Relaxed crystal structures

InSe (I4/m), relaxed in r2SCAN+rVV10:
{"group": "I4/m", "cell": {"a": 15.801, "c": 4.017}, "sites": [["In", "8h", 0.2386, 0.1126, 0], ["In", "8h", 0.6243, 0.7763, 0], ["Se", "8h", 0.629, 0.6088, 0], ["Se", "8h", 0.0292, 0.3275, 0]]}

InSe (I41/a), relaxed in r2SCAN+rVV10:
{"group": "I4_1/a", "origin": 1, "cell": {"a": 8.495, "c": 14.373}, "sites": [["In", "16f", 0.8689, 0.242, 0.0724], ["Se", "16f", 0.6982, -0.0262, 0.0988]]}

InSe (R-3), relaxed in r2SCAN+rVV10:
{"group": "R-3", "cell": {"a": 27.15, "c": 3.946}, "sites": [["In", "18f", 0.4774, 0.4107, 0.1271], ["In", "18f", 0.4125, 0.4984, 0.7938], ["Se", "18f", 0.4077, 0.3999, 0.6416], ["Se", "18f", 0.3483, 0.4998, 0.305]]}

InSe (P63/m), relaxed in r2SCAN+rVV10:
{"group": "P6_3/m", "cell": {"a": 16.017, "c": 4.004}, "sites": [["In", "6h", 0.3433, 0.4536, 0.25], ["In", "6h", 0.4196, 0.3312, 0.25], ["Se", "6h", 0.6107, 0.4236, 0.25], ["Se", "6h", 0.6413, 0.7926, 0.25]]}

InSe (C2/m), relaxed in r2SCAN+rVV10:
{"group": "C2/m", "cell": {"a": 17.286, "b": 4.011, "c": 10.237, "beta": 99.61}, "sites": [["In", "4i", 0.3667, 0, 0.5642], ["In", "4i", 0.2446, 0, 0.7068], ["In", "4i", 0.9302, 0, 0.9089], ["Se", "4i", 0.9599, 0, 0.6593], ["Se", "4i", 0.3343, 0, 0.9443], ["Se", "4i", 0.6437, 0, 0.6964]]}

InSe (C2/m), relaxed in r2SCAN+rVV10:
{"group": "C2/m", "cell": {"a": 22.21, "b": 4.019, "c": 14.597, "beta": 92}, "sites": [["In", "4i", 0.918, 0, 0.212], ["In", "4i", 0.4362, 0, 0.9895], ["In", "4i", 0.9578, 0, 0.7642], ["In", "4i", 0.316, 0, 0.6139], ["In", "4i", 0.6766, 0, 0.5763], ["Se", "4i", 0.3617, 0, 0.1289], ["Se", "4i", 0.8828, 0, 0.8994], ["Se", "4i", 0.4331, 0, 0.6525], ["Se", "4i", 0.7656, 0, 0.7017], ["Se", "4i", 0.1042, 0, 0.6111]]}

InSe (P42/m), relaxed in r2SCAN+rVV10:
{"group": "P4_2/m", "cell": {"a": 14.591, "c": 4.021}, "sites": [["In", "4j", 0.3775, 0.783, 0], ["In", "4j", 0.9935, 0.4028, 0], ["In", "4j", 0.4336, 0.2331, 0], ["Se", "4j", 0.138, 0.2911, 0], ["Se", "4j", 0.3207, 0.093, 0], ["Se", "4j", 0.6572, 0.3949, 0]]}

InSe (C2/c), relaxed in r2SCAN+rVV10:
{"group": "C2/c", "cell": {"a": 11.358, "b": 11.297, "c": 15.361, "beta": 107.09}, "sites": [["In", "8f", 0.4169, 0.2472, 0.1167], ["In", "8f", 0.194, 0.0146, 0.6301], ["In", "8f", 0.4167, 0.1549, 0.8497], ["In", "8f", 0.1656, 0.1022, 0.3628], ["Se", "4e", 0, 0.9678, 0.25], ["Se", "4e", 0, 0.4894, 0.25], ["Se", "8f", 0.1915, 0.4425, 0.0405], ["Se", "8f", 0.2668, 0.2323, 0.2662], ["Se", "8f", 0.4389, 0.2925, 0.5317]]}

InSe (C2/m), relaxed in r2SCAN+rVV10:
{"group": "C2/m", "cell": {"a": 22.054, "b": 4.02, "c": 20.684, "beta": 119.08}, "sites": [["In", "4i", 0.0307, 0, 0.7345], ["In", "4i", 0.6357, 0, 0.9118], ["In", "4i", 0.2463, 0, 0.1066], ["In", "4i", 0.8537, 0, 0.2851], ["In", "4i", 0.2722, 0, 0.4084], ["In", "4i", 0.6459, 0, 0.4381], ["Se", "4i", 0.5056, 0, 0.8011], ["Se", "4i", 0.1226, 0, 0.9873], ["Se", "4i", 0.7246, 0, 0.1768], ["Se", "4i", 0.3741, 0, 0.3758], ["Se", "4i", 0.6872, 0, 0.3376], ["Se", "4i", 0.0592, 0, 0.4089]]}
